Relaxed surfaces of Ag6AlF12 (R-3)

Miller indices refer to the conventional cell with roughly a = 9.8 Å, c = 10.2 Å. A slab's termination, or an adsorbate's site, needn't be the most stable one. Unless it was free, the lattice is the bulk crystal's, which may come from another functional.

A (0001) slab (12 Ag, 2 Al and 24 F atoms, net moment 5.3 μB), relaxed in RPBE with the first 18 atoms held:
38
Lattice="9.9501 0 0 4.975 8.617 0 0 0 20.4904" pbc="T T F"
Ag 3.501 1.036 7.996
Ag 7.302 2.514 7.996
Ag 4.122 5.067 7.996
F 5.716 1.083 8.608
F 3.055 3.126 8.608
F 6.154 4.408 8.608
F 9.91 1.537 9.309
F 13.614 7.813 9.309
F 6.327 7.883 9.309
F 9.99 4.207 11.182
F 8.598 6.478 11.182
F 11.261 6.548 11.182
F 3.796 1.336 11.882
F 6.895 2.619 11.882
F 4.234 4.662 11.882
Ag 5.828 0.677 12.494
Ag 2.648 3.231 12.494
Ag 6.449 4.709 12.494
F 1.346 0.797 7.229
F 8.587 0.767 7.229
F 4.992 7.053 7.229
F 8.755 4.235 7.863
F 11.855 5.465 7.863
F 9.24 7.535 7.863
Al 0 0 8.236
Ag 10.781 3.519 8.459
Ag 7.607 6.138 8.459
Ag 11.462 7.577 8.459
Ag 9.119 2.226 12.031
Ag 13.413 6.785 12.031
Ag 7.318 8.223 12.031
Al 9.95 5.745 12.254
F 8.045 0.28 12.628
F 1.195 1.51 12.628
F 5.685 6.827 12.628
F 8.604 4.948 13.261
F 11.313 4.978 13.261
F 9.933 7.308 13.261

A (0001) slab with O added as an adsorbate (12 Ag, 2 Al, 24 F and 1 O atoms, net moment 3.4 μB), relaxed in RPBE with the first 19 atoms held:
39
Lattice="9.9501 0 0 4.975 8.617 0 0 0 20.4904" pbc="T T F"
F 1.346 0.797 5.979
F 8.587 0.767 5.979
F 4.992 7.053 5.979
F 8.755 4.235 6.613
F 11.855 5.465 6.613
F 9.24 7.535 6.613
Ag 3.501 1.036 6.746
Ag 7.302 2.514 6.746
Ag 4.122 5.067 6.746
Al 0 0 6.986
Ag 10.781 3.519 7.209
Ag 7.607 6.138 7.209
Ag 11.462 7.577 7.209
F 5.716 1.083 7.358
F 3.055 3.126 7.358
F 6.154 4.408 7.358
F 9.91 1.537 8.059
F 13.614 7.813 8.059
F 6.327 7.883 8.059
F 9.816 4.135 9.826
F 11.349 6.29 9.906
F 8.723 6.595 10.015
Ag 9.118 2.017 10.433
Ag 13.563 6.529 10.596
F 4.435 4.326 10.879
Al 10.003 5.593 10.945
F 8.177 0.077 11.221
F 6.705 2.457 11.348
Ag 6.521 4.55 11.347
F 5.859 6.607 11.262
F 3.906 1.173 11.429
Ag 7.633 7.89 11.516
Ag 6.027 0.428 11.571
Ag 2.672 3.038 11.616
F 11.206 4.678 11.991
F 8.572 4.931 11.989
F 10.138 7.063 12.11
F 1.096 1.37 12.861
O 1.715 0.104 13.203

A (0001) slab with O added as an adsorbate (12 Ag, 2 Al, 24 F and 1 O atoms, net moment 1.4 μB), relaxed in RPBE with the first 19 atoms held:
39
Lattice="9.9501 0 0 4.975 8.617 0 0 0 20.4904" pbc="T T F"
F 1.346 0.797 5.979
F 8.587 0.767 5.979
F 4.992 7.053 5.979
F 8.755 4.235 6.613
F 11.855 5.465 6.613
F 9.24 7.535 6.613
Ag 3.501 1.036 6.746
Ag 7.302 2.514 6.746
Ag 4.122 5.067 6.746
Al 0 0 6.986
Ag 10.781 3.519 7.209
Ag 7.607 6.138 7.209
Ag 11.462 7.577 7.209
F 5.716 1.083 7.358
F 3.055 3.126 7.358
F 6.154 4.408 7.358
F 9.91 1.537 8.059
F 13.614 7.813 8.059
F 6.327 7.883 8.059
O 3.973 5.143 9.056
F 10.006 4.171 9.685
F 11.434 6.444 9.864
F 8.805 6.502 9.859
Ag 13.536 6.547 10.332
Ag 9.093 2.101 10.681
Ag 7.413 8.091 10.726
Al 10.032 5.545 10.867
F 5.596 6.611 10.952
F 1.26 1.367 11.315
F 6.854 2.27 11.412
F 13.11 8.218 11.492
F 4.053 1.235 11.583
Ag 6.488 4.526 11.637
Ag 6.017 0.295 11.669
Ag 2.704 2.914 11.683
F 4.398 4.119 11.882
F 11.351 4.68 11.853
F 8.678 4.765 11.85
F 10.093 6.962 12.062

A (0001) slab with CO added as an adsorbate (12 Ag, 2 Al, 1 C, 24 F and 1 O atoms, net moment 3.6 μB), relaxed in RPBE with the first 19 atoms held:
40
Lattice="9.9501 0 0 4.975 8.617 0 0 0 20.4904" pbc="T T F"
F 1.346 0.797 5.979
F 8.587 0.767 5.979
F 4.992 7.053 5.979
F 8.755 4.235 6.613
F 11.855 5.465 6.613
F 9.24 7.535 6.613
Ag 3.501 1.036 6.746
Ag 7.302 2.514 6.746
Ag 4.122 5.067 6.746
Al 0 0 6.986
Ag 10.781 3.519 7.209
Ag 7.607 6.138 7.209
Ag 11.462 7.577 7.209
F 5.716 1.083 7.358
F 3.055 3.126 7.358
F 6.154 4.408 7.358
F 9.91 1.537 8.059
F 13.614 7.813 8.059
F 6.327 7.883 8.059
F 11.28 6.552 9.823
F 8.642 6.839 9.881
F 9.682 4.389 10.125
Ag 13.446 7.053 10.661
Ag 7.42 8.568 10.679
F 4.002 1.694 10.893
F 4.314 4.834 10.93
Al 9.932 6.01 10.961
Ag 2.605 3.504 11.226
F 5.741 7.206 11.237
F 6.65 2.989 11.328
Ag 5.942 0.967 11.38
F 1.325 1.714 11.358
Ag 6.453 5.127 11.366
F 7.936 0.392 11.656
Ag 9.213 2.866 11.889
F 10.082 7.616 11.904
F 11.195 5.185 12.045
F 8.515 5.53 12.124
C 9.121 2.316 13.914
O 9.107 1.836 14.948

A (0001) slab with N added as an adsorbate (12 Ag, 2 Al, 24 F and 1 N atoms, net moment 2.6 μB), relaxed in RPBE with the first 19 atoms held:
39
Lattice="9.9501 0 0 4.975 8.617 0 0 0 20.4904" pbc="T T F"
F 1.346 0.797 5.979
F 8.587 0.767 5.979
F 4.992 7.053 5.979
F 8.755 4.235 6.613
F 11.855 5.465 6.613
F 9.24 7.535 6.613
Ag 3.501 1.036 6.746
Ag 7.302 2.514 6.746
Ag 4.122 5.067 6.746
Al 0 0 6.986
Ag 10.781 3.519 7.209
Ag 7.607 6.138 7.209
Ag 11.462 7.577 7.209
F 5.716 1.083 7.358
F 3.055 3.126 7.358
F 6.154 4.408 7.358
F 9.91 1.537 8.059
F 13.614 7.813 8.059
F 6.327 7.883 8.059
F 9.783 4.124 9.922
F 11.182 6.351 9.853
F 8.525 6.553 9.992
F 6.968 2.603 10.614
F 3.684 1.411 10.694
Ag 13.333 6.712 10.741
Ag 7.179 8.326 10.676
Ag 9.102 2.203 10.793
F 4.141 4.455 10.934
Al 9.871 5.714 10.993
Ag 5.89 0.564 11.16
Ag 2.497 3.148 11.194
Ag 6.436 4.76 11.229
F 8.288 0.314 11.334
F 5.629 6.927 11.266
N 1.094 1.565 11.37
F 11.246 4.78 11.947
F 10.066 7.209 12.022
F 8.602 4.96 12.058
F 0.943 1.374 12.75

A (0001) slab with N added as an adsorbate (12 Ag, 2 Al, 24 F and 1 N atoms, net moment 4.5 μB), relaxed in RPBE with the first 19 atoms held:
39
Lattice="9.9501 0 0 4.975 8.617 0 0 0 20.4904" pbc="T T F"
F 1.346 0.797 5.979
F 8.587 0.767 5.979
F 4.992 7.053 5.979
F 8.755 4.235 6.613
F 11.855 5.465 6.613
F 9.24 7.535 6.613
Ag 3.501 1.036 6.746
Ag 7.302 2.514 6.746
Ag 4.122 5.067 6.746
Al 0 0 6.986
Ag 10.781 3.519 7.209
Ag 7.607 6.138 7.209
Ag 11.462 7.577 7.209
F 5.716 1.083 7.358
F 3.055 3.126 7.358
F 6.154 4.408 7.358
F 9.91 1.537 8.059
F 13.614 7.813 8.059
F 6.327 7.883 8.059
F 4.559 4.494 9.86
F 10.234 4.376 10.018
F 11.015 6.905 10.002
F 8.386 6.294 10.084
N 3.351 4.848 10.382
Ag 7.046 8.276 10.68
Ag 2.14 3.27 10.927
Ag 13.11 6.838 10.939
F 3.587 1.608 10.994
Al 9.872 5.87 11.082
F 10.788 1.641 11.516
F 5.247 6.881 11.563
F 7.699 0.194 11.736
Ag 5.509 0.763 11.715
Ag 8.719 2.353 11.733
F 6.515 2.754 11.879
Ag 6.561 5.121 12.023
F 11.336 5.418 12.105
F 9.537 7.389 12.112
F 8.835 4.78 12.202

A (0001) slab with C added as an adsorbate (12 Ag, 2 Al, 1 C and 24 F atoms, net moment 3.6 μB), relaxed in RPBE with the first 19 atoms held:
39
Lattice="9.9501 0 0 4.975 8.617 0 0 0 20.4904" pbc="T T F"
F 1.346 0.797 5.979
F 8.587 0.767 5.979
F 4.992 7.053 5.979
F 8.755 4.235 6.613
F 11.855 5.465 6.613
F 9.24 7.535 6.613
Ag 3.501 1.036 6.746
Ag 7.302 2.514 6.746
Ag 4.122 5.067 6.746
Al 0 0 6.986
Ag 10.781 3.519 7.209
Ag 7.607 6.138 7.209
Ag 11.462 7.577 7.209
F 5.716 1.083 7.358
F 3.055 3.126 7.358
F 6.154 4.408 7.358
F 9.91 1.537 8.059
F 13.614 7.813 8.059
F 6.327 7.883 8.059
F 10.071 4.168 9.705
F 8.406 6.236 9.959
F 11.073 6.566 10.129
Ag 8.938 2.099 10.29
Ag 7.088 7.906 10.791
F 3.761 0.867 10.974
Al 9.802 5.479 10.951
F 6.769 1.868 11.222
F 4.046 4.225 11.153
Ag 2.377 2.79 11.329
F 0.956 1.11 11.357
Ag 6.341 4.326 11.389
Ag 13.161 6.278 11.511
F 5.39 6.61 11.484
Ag 5.704 0.081 11.667
F 8.574 4.411 11.825
F 11.198 4.766 11.991
F 9.563 6.848 12.215
C 12.366 7.87 12.486
F 8.177 0.09 13.063

A (0001) slab (24 Ag, 4 Al and 48 F atoms, net moment 12 μB), relaxed in r2SCAN:
76
Lattice="9.6462 0 0 4.8231 8.3539 0 0 0 26.224" pbc="T T F"
F 8.234 0.612 7.3
F 1.237 0.917 7.3
F 4.999 6.824 7.3
F 8.483 4.065 7.686
F 11.531 5.314 7.686
F 8.925 7.329 7.686
Ag 3.314 0.937 8.233
Ag 7.178 2.401 8.233
Ag 10.466 3.384 8.187
Ag 3.977 5.016 8.233
Ag 7.344 5.952 8.187
Ag 11.129 7.372 8.187
Al 0 0 8.257
F 5.533 1.029 8.626
F 2.948 3.047 8.626
F 5.988 4.277 8.626
F 9.49 1.505 9.29
F 13.244 7.466 9.29
F 6.205 7.737 9.29
F 9.924 4.081 10.529
F 8.219 6.072 10.529
F 10.796 6.554 10.529
F 3.588 1.183 10.82
F 6.828 2.515 10.82
F 4.054 4.655 10.82
Ag 5.61 0.613 11.371
Ag 2.549 3.189 11.371
Ag 6.311 4.552 11.371
Al 9.646 5.569 11.542
Ag 8.848 2.17 11.565
Ag 12.989 6.577 11.565
Ag 7.102 7.96 11.565
F 7.652 0.26 12.091
F 1.222 1.597 12.091
F 5.595 6.497 12.091
F 8.494 4.586 12.539
F 11.074 5.063 12.539
F 9.371 7.059 12.539
F 5.099 1.295 13.685
F 3.395 3.291 13.685
F 5.976 3.768 13.685
F 8.874 1.857 14.134
F 13.247 6.756 14.134
F 6.818 8.094 14.134
Ag 7.368 0.394 14.659
Ag 1.48 1.777 14.659
Al 4.823 2.785 14.682
Ag 5.622 6.184 14.659
Ag 8.159 3.802 14.853
Ag 11.92 5.165 14.853
Ag 8.86 7.741 14.853
F 10.415 3.699 15.404
F 7.642 5.838 15.404
F 10.882 7.171 15.404
F 3.674 1.8 15.695
F 6.251 2.281 15.695
F 4.545 4.273 15.695
F 8.264 0.617 16.934
F 1.225 0.888 16.934
F 4.98 6.849 16.934
F 8.481 4.076 17.598
F 11.522 5.306 17.598
F 8.936 7.325 17.598
Al 0 0 17.967
Ag 3.34 0.982 18.037
Ag 7.126 2.402 18.037
Ag 10.492 3.338 17.991
Ag 4.003 4.97 18.037
Ag 7.291 5.952 17.991
Ag 11.156 7.417 17.991
F 5.545 1.025 18.538
F 2.939 3.04 18.538
F 5.986 4.289 18.538
F 9.47 1.529 18.924
F 13.233 7.437 18.924
F 6.236 7.741 18.924
